Relaxed structures: Fm-3m Au(111) on I41/a ZrGeO4(103)

12 cells of Au(111) on 2 of ZrGeO4(103), with [1-21] along [010]; the film is strained by +3.3% and −3.3% in the plane and +0.0% along its normal. The learned potential PET-MAD placed the film on the substrate, for up to three pairs of terminations. DFT then relaxed up to 6 Å on each side of the interface, with the rest of the substrate held and the rest of the film rigid, and the same atoms of each slab alone.

The interface (Au60Ge28O112Zr28), relaxed in r2SCAN+rVV10:
228
Lattice="4.8685 0 0 0 18.0191 0 0 0 44.8" pbc="T T F"
O 1.127 6.387 6.756
O 3.561 15.396 6.756
O 1.068 3.535 7.166
O 3.503 12.545 7.166
O 1.877 8.824 7.303
O 4.311 17.834 7.303
O 3.448 2.549 7.356
Ge 0.282 5.041 7.381
O 1.014 11.559 7.356
Ge 2.716 14.051 7.381
O 3.475 5.198 7.827
O 1.04 14.207 7.827
Ge 4.465 1.339 7.993
Ge 2.03 10.349 7.993
Zr 2.414 7.05 8.226
Zr 4.849 16.06 8.226
O 4.133 8.157 8.27
O 1.698 17.167 8.27
Zr 2.338 3.334 8.804
Zr 4.772 12.343 8.804
O 0.891 1.807 9.095
O 1.112 5.206 9.14
O 3.325 10.817 9.095
O 3.546 14.216 9.14
O 3.362 1.276 9.631
O 0.927 10.285 9.631
Ge 4.827 8.755 9.707
Ge 2.392 17.765 9.707
O 1.35 7.68 9.953
O 3.785 16.689 9.953
O 3.509 6.453 10.237
O 1.074 15.462 10.237
O 4.017 3.711 10.281
O 1.583 12.72 10.281
Ge 4.787 5.28 10.485
Ge 2.353 14.289 10.485
O 1.177 -0.001 10.961
O 3.611 9.009 10.961
O 1.604 3.235 11.097
O 4.038 12.244 11.097
Zr 0.035 1.809 11.168
Zr 2.469 10.819 11.168
Zr 2.428 7.292 11.845
Zr 4.862 16.301 11.845
O 0.836 5.842 11.879
O 3.27 14.852 11.879
O 3.732 0.088 12.081
O 1.297 9.098 12.081
Ge 2.434 3.779 12.564
O 3.275 5.339 12.62
Ge 0 12.789 12.564
O 0.84 14.348 12.62
O 3.732 2.59 12.775
O 1.297 11.599 12.775
O 1.137 1.45 13.065
O 3.571 10.46 13.065
O 4.028 7.711 13.22
O 1.594 16.72 13.22
Ge 2.434 0.261 13.277
Ge 0 9.271 13.277
O 1.137 3.952 13.759
O 3.571 12.961 13.759
Zr 0 5.752 13.989
O 1.594 7.182 13.952
Zr 2.434 14.762 13.989
O 4.028 16.192 13.952
O 3.275 0.804 14.74
Zr 0 2.234 14.702
O 0.84 9.814 14.74
Zr 2.434 11.244 14.702
O 3.732 4.034 14.932
O 1.297 13.044 14.932
Ge 2.434 7.725 15.415
Ge 0 16.735 15.415
O 0.84 0.276 15.471
O 3.275 9.285 15.471
O 3.732 6.536 15.627
O 1.297 15.546 15.627
O 1.137 5.396 15.916
O 3.571 14.406 15.916
O 1.594 2.647 16.072
Ge 2.434 4.207 16.128
O 4.028 11.657 16.072
Ge 0 13.217 16.128
O 1.137 7.898 16.611
O 3.571 16.908 16.611
Zr 2.434 0.689 16.841
O 4.028 2.119 16.803
Zr 0 9.698 16.841
O 1.594 11.128 16.803
O 3.275 4.75 17.591
Zr 0 6.18 17.553
O 0.84 13.76 17.591
Zr 2.434 15.19 17.553
O 3.732 7.981 17.784
O 1.297 16.99 17.784
Ge 0 2.662 18.266
O 0.84 4.222 18.323
Ge 2.434 11.672 18.266
O 3.275 13.232 18.323
O 1.297 1.473 18.478
O 3.732 10.482 18.478
O 3.571 0.333 18.768
O 1.137 9.343 18.768
O 1.594 6.594 18.923
O 4.028 15.603 18.923
Ge 2.434 8.153 18.979
Ge 0 17.163 18.979
O 3.571 2.835 19.462
O 1.137 11.844 19.462
Zr 2.434 4.635 19.692
O 4.028 6.065 19.654
Zr 0 13.645 19.692
O 1.594 15.075 19.654
Zr 2.434 1.117 20.405
O 3.275 8.697 20.442
Zr 0 10.127 20.405
O 0.84 17.706 20.442
O 1.297 2.917 20.635
O 3.732 11.927 20.635
Ge 4.864 6.586 21.131
Ge 2.427 15.595 21.133
O 0.84 8.152 21.176
O 3.274 17.16 21.174
O 1.308 5.431 21.359
O 3.738 14.437 21.359
O 3.586 4.326 21.601
O 1.147 13.331 21.61
O 4.03 1.525 21.734
O 1.594 10.537 21.741
Ge 4.833 3.104 21.779
Ge 2.402 12.114 21.785
O 3.592 6.793 22.352
O 1.154 15.803 22.353
O 1.604 0.959 22.505
Zr 2.443 8.552 22.519
O 4.037 9.973 22.506
Zr 0.005 17.563 22.52
O 0.898 3.55 23.219
O 3.329 12.559 23.229
Zr 2.429 5.095 23.357
Zr 4.859 14.104 23.362
O 1.306 6.914 23.531
O 3.729 15.922 23.525
Ge 2.452 1.649 23.882
O 3.361 3.146 23.886
Ge 0.024 10.649 23.884
O 0.927 12.151 23.91
O 3.784 0.496 24.134
O 1.347 9.485 24.137
O 3.607 8.226 24.578
O 1.149 17.235 24.584
O 4.072 5.526 24.757
Ge 0.07 7.066 24.79
O 1.634 14.531 24.753
Ge 2.49 16.081 24.785
O 1.319 1.773 25.211
Zr 0.108 3.6 25.223
O 3.758 10.783 25.214
Zr 2.54 12.608 25.244
O 1.653 4.766 25.283
O 4.075 13.776 25.294
Zr 4.787 0.273 25.94
Zr 2.382 9.276 25.94
O 3.393 16.767 26.132
O 0.963 7.739 26.156
O 4.051 2.092 26.405
O 1.636 11.052 26.438
Au 1.017 4.244 28.422
Au 3.48 5.702 28.424
Au 1.022 13.371 28.442
Au 3.437 14.742 28.397
Au 1.01 16.257 28.427
Au 3.436 2.75 28.507
Au 1.034 7.172 28.49
Au 3.451 8.704 28.537
Au 3.48 11.863 28.541
Au 1.077 1.141 28.593
Au 0.958 10.307 28.586
Au 3.473 17.696 28.645
Au 4.203 1.253 30.915
Au 1.773 2.761 30.854
Au 4.201 4.239 30.856
Au 1.765 5.742 30.859
Au 4.196 7.212 30.889
Au 1.742 8.732 30.87
Au 4.186 10.247 30.886
Au 1.774 11.771 30.898
Au 4.225 13.262 30.887
Au 1.793 14.749 30.866
Au 4.223 16.195 30.908
Au 1.771 17.715 30.944
Au 2.524 1.228 33.236
Au 0.09 2.729 33.236
Au 2.524 4.231 33.236
Au 0.09 5.733 33.236
Au 2.524 7.234 33.236
Au 0.09 8.736 33.236
Au 2.524 10.238 33.236
Au 0.09 11.739 33.236
Au 2.524 13.241 33.236
Au 0.09 14.742 33.236
Au 2.524 16.244 33.236
Au 0.09 17.745 33.236
Au 0.887 1.223 35.605
Au 3.321 2.724 35.605
Au 0.887 4.226 35.605
Au 3.321 5.728 35.605
Au 0.887 7.229 35.605
Au 3.321 8.731 35.605
Au 0.887 10.232 35.605
Au 3.321 11.734 35.605
Au 0.887 13.236 35.605
Au 3.321 14.737 35.605
Au 0.887 16.239 35.605
Au 3.321 17.74 35.605
Au 4.114 1.223 38.033
Au 1.68 2.725 38.033
Au 4.114 4.226 38.033
Au 1.68 5.728 38.033
Au 4.114 7.229 38.033
Au 1.68 8.731 38.033
Au 4.114 10.232 38.033
Au 1.68 11.734 38.033
Au 4.114 13.236 38.033
Au 1.68 14.737 38.033
Au 4.114 16.239 38.033
Au 1.68 17.741 38.033

The strained slab of Fm-3m Au(111) alone (Au60), relaxed in r2SCAN+rVV10:
60
Lattice="4.8685 0 0 0 18.0191 0 0 0 23.04" pbc="T T F"
Au 1.076 1.225 6.775
Au 3.51 2.726 6.774
Au 1.076 4.226 6.774
Au 3.511 5.727 6.776
Au 1.077 7.229 6.777
Au 3.511 8.731 6.778
Au 1.076 10.232 6.779
Au 3.511 11.735 6.778
Au 1.077 13.237 6.778
Au 3.511 14.739 6.777
Au 1.076 16.241 6.776
Au 3.51 17.742 6.776
Au 4.242 1.228 9.17
Au 1.808 2.729 9.17
Au 4.242 4.229 9.17
Au 1.808 5.73 9.17
Au 4.242 7.232 9.17
Au 1.808 8.734 9.171
Au 4.242 10.236 9.171
Au 1.807 11.739 9.171
Au 4.242 13.241 9.171
Au 1.808 14.743 9.171
Au 4.242 16.245 9.17
Au 1.808 17.746 9.17
Au 2.554 1.23 11.524
Au 0.119 2.732 11.524
Au 2.554 4.234 11.524
Au 0.119 5.735 11.524
Au 2.554 7.237 11.524
Au 0.119 8.739 11.524
Au 2.554 10.24 11.524
Au 0.119 11.742 11.524
Au 2.554 13.243 11.524
Au 0.119 14.745 11.524
Au 2.554 16.247 11.524
Au 0.119 17.748 11.524
Au 0.917 1.226 13.893
Au 3.351 2.727 13.893
Au 0.917 4.229 13.893
Au 3.351 5.73 13.893
Au 0.917 7.232 13.893
Au 3.351 8.733 13.893
Au 0.917 10.235 13.893
Au 3.351 11.737 13.893
Au 0.917 13.238 13.893
Au 3.351 14.74 13.893
Au 0.917 16.241 13.893
Au 3.351 17.743 13.893
Au 4.144 1.226 16.321
Au 1.709 2.727 16.321
Au 4.144 4.229 16.321
Au 1.709 5.73 16.321
Au 4.144 7.232 16.321
Au 1.709 8.733 16.321
Au 4.144 10.235 16.321
Au 1.709 11.737 16.321
Au 4.144 13.238 16.321
Au 1.709 14.74 16.321
Au 4.144 16.241 16.321
Au 1.709 17.743 16.321

The interface (Au60Ge28O112Zr28), relaxed in r2SCAN+rVV10:
228
Lattice="4.8685 0 0 0 18.0191 0 0 0 44.8" pbc="T T F"
O 3.102 4.748 6.657
O 0.667 13.758 6.657
O 3.958 8.012 6.959
O 1.523 17.022 6.959
Zr 2.587 6.506 7.319
Zr 0.152 15.516 7.319
O 0.777 2.121 7.889
O 3.211 11.131 7.889
Zr 2.317 3.281 7.953
O 1.079 5.081 7.989
Zr 4.751 12.291 7.953
O 3.513 14.091 7.989
Ge 4.8 8.762 8.324
Ge 2.366 17.772 8.324
O 3.209 1.317 8.384
O 0.775 10.326 8.384
O 1.293 7.638 8.576
O 3.727 16.647 8.576
O 3.532 6.312 9.069
O 1.097 15.322 9.069
O 3.921 3.691 9.291
O 1.486 12.7 9.291
Ge 0.008 5.158 9.36
Ge 2.443 14.167 9.36
O 3.56 8.928 9.595
O 1.125 17.938 9.595
Zr 4.865 1.748 9.79
Zr 2.431 10.757 9.79
O 1.507 3.346 9.969
O 3.941 12.355 9.969
O 0.831 5.922 10.701
Zr 2.43 7.33 10.667
O 3.265 14.932 10.701
Zr 4.865 16.34 10.667
O 3.719 0.071 10.825
O 1.284 9.081 10.825
Ge 2.469 3.753 11.408
O 3.277 5.332 11.449
Ge 0.035 12.763 11.408
O 0.843 14.341 11.449
O 3.72 2.534 11.572
O 1.285 11.543 11.572
O 1.123 1.428 11.799
O 3.557 10.437 11.799
Ge 2.446 0.288 12.047
O 4.031 7.73 11.997
Ge 0.011 9.298 12.047
O 1.597 16.74 11.997
O 1.137 3.952 12.548
O 3.571 12.961 12.548
O 1.594 7.182 12.741
O 4.028 16.192 12.741
Zr 0 5.752 12.779
Zr 2.434 14.762 12.779
O 3.275 0.804 13.529
Zr 0 2.234 13.491
O 0.84 9.814 13.529
Zr 2.434 11.244 13.491
O 3.732 4.034 13.722
O 1.297 13.044 13.722
Ge 2.434 7.725 14.204
Ge 0 16.735 14.204
O 0.84 0.276 14.261
O 3.275 9.285 14.261
O 3.732 6.536 14.416
O 1.297 15.546 14.416
O 1.137 5.396 14.706
O 3.571 14.406 14.706
O 1.594 2.647 14.861
Ge 2.434 4.207 14.917
O 4.028 11.657 14.861
Ge 0 13.217 14.917
O 1.137 7.898 15.4
O 3.571 16.908 15.4
Zr 2.434 0.689 15.63
O 4.028 2.119 15.592
Zr 0 9.698 15.63
O 1.594 11.128 15.592
Zr 0 6.18 16.343
Zr 2.434 15.19 16.343
O 3.275 4.75 16.38
O 0.84 13.76 16.38
O 3.732 7.981 16.573
O 1.297 16.99 16.573
Ge 0 2.662 17.055
O 0.84 4.222 17.112
Ge 2.434 11.672 17.055
O 3.275 13.232 17.112
O 1.297 1.473 17.267
O 3.732 10.482 17.267
O 3.571 0.333 17.557
O 1.137 9.343 17.557
O 1.594 6.594 17.712
O 4.028 15.603 17.712
Ge 2.434 8.153 17.768
Ge 0 17.163 17.768
O 3.571 2.835 18.251
O 1.137 11.844 18.251
O 4.028 6.065 18.444
O 1.594 15.075 18.444
Zr 2.434 4.635 18.481
Zr 0 13.645 18.481
Zr 2.434 1.117 19.194
O 3.275 8.697 19.232
Zr 0 10.127 19.194
O 0.84 17.706 19.232
O 1.297 2.917 19.424
O 3.732 11.927 19.424
Ge 0 6.608 19.907
Ge 2.434 15.618 19.907
O 0.84 8.168 19.963
O 3.275 17.178 19.963
O 1.297 5.419 20.118
O 3.732 14.429 20.118
O 3.571 4.279 20.408
O 1.137 13.289 20.408
O 4.028 1.53 20.563
Ge 0 3.09 20.619
O 1.594 10.54 20.563
Ge 2.434 12.1 20.619
O 3.578 6.757 21.111
O 1.118 15.796 21.065
O 1.597 1.022 21.343
Zr 2.443 8.599 21.334
O 4.035 10.003 21.295
Zr 4.861 17.575 21.335
Zr 2.416 5.064 22.035
Zr 4.847 14.07 22.018
O 0.84 3.635 22.105
O 3.299 12.605 22.054
O 3.683 15.895 22.21
O 1.29 6.844 22.265
Ge 2.518 1.576 22.738
Ge 0.003 10.572 22.757
O 0.851 12.109 22.828
O 3.305 3.153 22.947
O 1.292 9.37 22.941
O 3.794 0.398 22.97
O 1.021 17.109 23.246
O 3.56 8.251 23.26
O 1.59 14.438 23.315
Ge 2.4 15.984 23.422
Ge 0.109 7.22 23.523
O 3.974 5.669 23.607
O 3.604 10.743 23.971
O 4.004 14.01 24.025
O 1.33 1.633 24.09
O 1.578 5.019 24.194
Zr 2.461 12.532 24.185
Zr 0.11 3.502 24.409
Zr 2.524 9.046 24.938
O 3.003 16.638 24.895
Zr 4.751 17.617 24.912
O 0.886 7.75 24.956
Ge 2.909 5.65 25.184
O 1.329 10.782 25.223
O 3.798 1.536 25.372
Ge 0.025 14.155 25.556
O 1.577 13.42 25.74
O 3.814 4.322 25.835
Ge 2.127 1.652 25.863
O 3.152 7.176 25.91
O 0.252 15.81 25.991
O 1.264 3.135 26.128
O 3.968 12.631 26.083
O 1.231 0.24 26.36
O 3.751 9.845 26.435
Ge 0.118 11.15 26.497
Au 3.349 6.929 28.538
Au 3.366 1.152 28.591
Au 0.922 2.643 28.641
Au 3.364 4.061 28.575
Au 0.923 5.529 28.576
Au 3.394 16.169 28.607
Au 0.953 17.64 28.649
Au 0.884 8.384 28.65
Au 3.281 9.819 28.709
Au 0.952 11.553 28.708
Au 3.376 13.237 28.664
Au 0.969 14.682 28.651
Au 2.657 11.572 30.945
Au 0.212 1.099 30.986
Au 2.638 2.59 30.999
Au 0.189 4.082 31.007
Au 2.617 5.562 30.98
Au 0.164 7.044 31.009
Au 2.611 8.539 31.028
Au 0.191 10.059 31.011
Au 0.234 13.083 31
Au 2.668 14.61 31.011
Au 0.229 16.134 30.994
Au 2.66 17.622 30.991
Au 1.889 1.076 33.345
Au 4.324 2.578 33.345
Au 1.889 4.079 33.345
Au 4.324 5.581 33.345
Au 1.889 7.083 33.345
Au 4.324 8.584 33.345
Au 1.889 10.086 33.345
Au 4.324 11.587 33.345
Au 1.889 13.089 33.345
Au 4.324 14.591 33.345
Au 1.889 16.092 33.345
Au 4.324 17.594 33.345
Au 3.527 1.071 35.715
Au 1.092 2.573 35.715
Au 3.527 4.074 35.715
Au 1.092 5.576 35.715
Au 3.527 7.078 35.715
Au 1.092 8.579 35.715
Au 3.527 10.081 35.715
Au 1.092 11.582 35.715
Au 3.527 13.084 35.715
Au 1.092 14.586 35.715
Au 3.527 16.087 35.715
Au 1.092 17.589 35.715
Au 0.299 1.071 38.143
Au 2.734 2.573 38.143
Au 0.299 4.074 38.143
Au 2.734 5.576 38.143
Au 0.299 7.078 38.143
Au 2.734 8.579 38.143
Au 0.299 10.081 38.143
Au 2.734 11.582 38.143
Au 0.299 13.084 38.143
Au 2.734 14.586 38.143
Au 0.299 16.087 38.143
Au 2.734 17.589 38.143

The interface (Au60Ge28O112Zr28), relaxed in r2SCAN+rVV10:
228
Lattice="4.8685 0 0 0 18.0191 0 0 0 44.8" pbc="T T F"
O 3.381 2.499 6.76
O 1.854 8.658 6.843
O 0.947 11.509 6.76
O 4.288 17.668 6.843
O 3.113 5.143 7.203
O 0.679 14.153 7.203
Ge 4.377 1.259 7.415
Ge 1.943 10.269 7.415
O 4.189 8.025 7.745
O 1.754 17.035 7.745
Zr 2.504 6.894 7.832
Zr 0.07 15.903 7.832
O 0.867 1.992 8.304
Zr 2.452 3.541 8.251
O 3.301 11.002 8.304
Zr 0.017 12.551 8.251
O 1.095 5.18 8.515
O 3.53 14.189 8.515
O 3.395 1.217 9.063
O 0.961 10.227 9.063
Ge 4.862 8.71 9.16
Ge 2.428 17.719 9.16
O 1.329 7.601 9.477
O 3.764 16.61 9.477
O 3.988 3.722 9.726
O 3.51 6.411 9.709
O 1.554 12.731 9.726
O 1.076 15.42 9.709
Ge 4.859 5.275 9.851
Ge 2.425 14.284 9.851
O 1.15 0.028 10.325
O 3.584 9.037 10.325
O 1.592 3.244 10.507
O 4.026 12.254 10.507
Zr 0.038 1.829 10.57
Zr 2.473 10.838 10.57
O 0.825 5.813 11.323
Zr 2.407 7.275 11.316
O 3.259 14.823 11.323
Zr 4.842 16.285 11.316
O 3.738 0.113 11.522
O 1.304 9.123 11.522
Ge 2.424 3.774 11.984
Ge 4.858 12.783 11.984
O 3.257 5.328 12.081
O 0.823 14.338 12.081
O 3.732 2.59 12.199
O 1.297 11.599 12.199
O 1.137 1.45 12.489
O 3.571 10.46 12.489
O 4.028 7.711 12.644
O 1.594 16.72 12.644
Ge 2.434 0.261 12.7
Ge 0 9.271 12.7
O 1.137 3.952 13.183
O 3.571 12.961 13.183
Zr 0 5.752 13.413
O 1.594 7.182 13.375
Zr 2.434 14.762 13.413
O 4.028 16.192 13.375
Zr 0 2.234 14.126
Zr 2.434 11.244 14.126
O 3.275 0.804 14.163
O 0.84 9.814 14.163
O 3.732 4.034 14.356
O 1.297 13.044 14.356
Ge 2.434 7.725 14.839
Ge 0 16.735 14.839
O 0.84 0.276 14.895
O 3.275 9.285 14.895
O 3.732 6.536 15.05
O 1.297 15.546 15.05
O 1.137 5.396 15.34
O 3.571 14.406 15.34
O 1.594 2.647 15.495
O 4.028 11.657 15.495
Ge 2.434 4.207 15.551
Ge 0 13.217 15.551
O 1.137 7.898 16.034
O 3.571 16.908 16.034
O 4.028 2.119 16.227
O 1.594 11.128 16.227
Zr 2.434 0.689 16.264
Zr 0 9.698 16.264
O 3.275 4.75 17.015
Zr 0 6.18 16.977
O 0.84 13.76 17.015
Zr 2.434 15.19 16.977
O 3.732 7.981 17.207
O 1.297 16.99 17.207
Ge 0 2.662 17.69
O 0.84 4.222 17.746
Ge 2.434 11.672 17.69
O 3.275 13.232 17.746
O 1.297 1.473 17.901
O 3.732 10.482 17.901
O 3.571 0.333 18.191
O 1.137 9.343 18.191
O 1.594 6.594 18.346
O 4.028 15.603 18.346
Ge 2.434 8.153 18.403
Ge 0 17.163 18.403
O 3.571 2.835 18.886
O 1.137 11.844 18.886
Zr 2.434 4.635 19.116
O 4.028 6.065 19.078
Zr 0 13.645 19.116
O 1.594 15.075 19.078
Zr 2.434 1.117 19.828
Zr 0 10.127 19.828
O 3.275 8.697 19.866
O 0.84 17.706 19.866
O 1.297 2.917 20.058
O 3.732 11.927 20.058
Ge 0 6.608 20.541
Ge 2.434 15.618 20.541
O 0.84 8.168 20.598
O 3.275 17.178 20.598
O 1.297 5.419 20.753
O 3.732 14.429 20.753
O 3.571 4.275 21.063
O 1.133 13.268 21.069
O 4.038 1.533 21.173
O 1.603 10.541 21.181
Ge 0.007 3.092 21.256
Ge 2.447 12.096 21.267
O 3.557 6.777 21.715
O 1.118 15.77 21.698
O 1.603 1.024 21.91
O 4.031 10.037 21.938
Zr 0.028 17.574 21.926
Zr 2.442 8.583 21.95
O 0.87 3.588 22.724
Zr 2.431 5.065 22.708
O 3.285 12.608 22.748
Zr 4.864 14.07 22.697
O 3.743 15.86 22.918
O 1.294 6.862 22.976
Ge 2.447 1.553 23.361
Ge 4.837 10.58 23.415
O 3.307 3.099 23.457
O 0.845 12.124 23.515
O 3.813 0.437 23.554
O 1.351 9.475 23.592
O 3.574 8.263 23.814
O 1.224 17.28 23.774
O 4.014 5.485 24.047
O 1.565 14.52 24.031
Ge 2.448 16.046 24.136
Ge 4.832 7.046 24.162
O 1.335 1.704 24.703
O 3.699 10.733 24.735
Zr 4.841 3.397 24.833
O 1.596 4.806 24.903
Zr 2.372 12.483 24.884
O 3.995 13.896 24.936
Zr 0.002 0.017 25.355
Zr 2.364 8.973 25.407
O 0.71 7.804 25.545
O 3.364 16.644 25.487
O 4.156 1.756 25.994
O 1.71 10.798 26.074
O 3.105 7.09 26.231
O 0.907 16.297 26.244
Ge 2.525 5.413 26.299
Ge 0.036 14.707 26.262
O 3.979 4.367 26.438
O 1.412 13.53 26.408
Au 1.571 10.696 28.334
Au 1.561 16.866 28.414
Au 3.979 0.304 28.486
Au 1.55 1.78 28.472
Au 3.992 3.225 28.485
Au 1.553 4.851 28.478
Au 1.595 7.854 28.528
Au 4.021 9.32 28.459
Au 4.018 12.163 28.503
Au 3.934 15.127 28.472
Au 4.069 6.472 28.593
Au 1.583 13.561 28.632
Au 2.245 0.241 30.823
Au 2.283 3.296 30.835
Au 4.741 4.78 30.814
Au 2.333 9.325 30.842
Au 4.798 10.798 30.849
Au 2.292 15.307 30.796
Au 4.7 16.768 30.805
Au 4.694 1.8 30.851
Au 2.315 6.282 30.889
Au 4.763 7.817 30.913
Au 2.345 12.26 30.903
Au 4.75 13.801 30.896
Au 0.623 0.287 33.205
Au 3.058 1.789 33.205
Au 0.623 3.291 33.205
Au 3.058 4.792 33.205
Au 0.623 6.294 33.205
Au 3.058 7.795 33.205
Au 0.623 9.297 33.205
Au 3.058 10.798 33.205
Au 0.623 12.3 33.205
Au 3.058 13.802 33.205
Au 0.623 15.303 33.205
Au 3.058 16.805 33.205
Au 3.855 0.282 35.575
Au 1.421 1.784 35.575
Au 3.855 3.285 35.575
Au 1.421 4.787 35.575
Au 3.855 6.289 35.575
Au 1.421 7.79 35.575
Au 3.855 9.292 35.575
Au 1.421 10.793 35.575
Au 3.855 12.295 35.575
Au 1.421 13.797 35.575
Au 3.855 15.298 35.575
Au 1.421 16.8 35.575
Au 2.213 0.282 38.002
Au 4.648 1.784 38.002
Au 2.213 3.286 38.002
Au 4.648 4.787 38.002
Au 2.213 6.289 38.002
Au 4.648 7.79 38.002
Au 2.213 9.292 38.002
Au 4.648 10.794 38.002
Au 2.213 12.295 38.002
Au 4.648 13.797 38.002
Au 2.213 15.298 38.002
Au 4.648 16.8 38.002
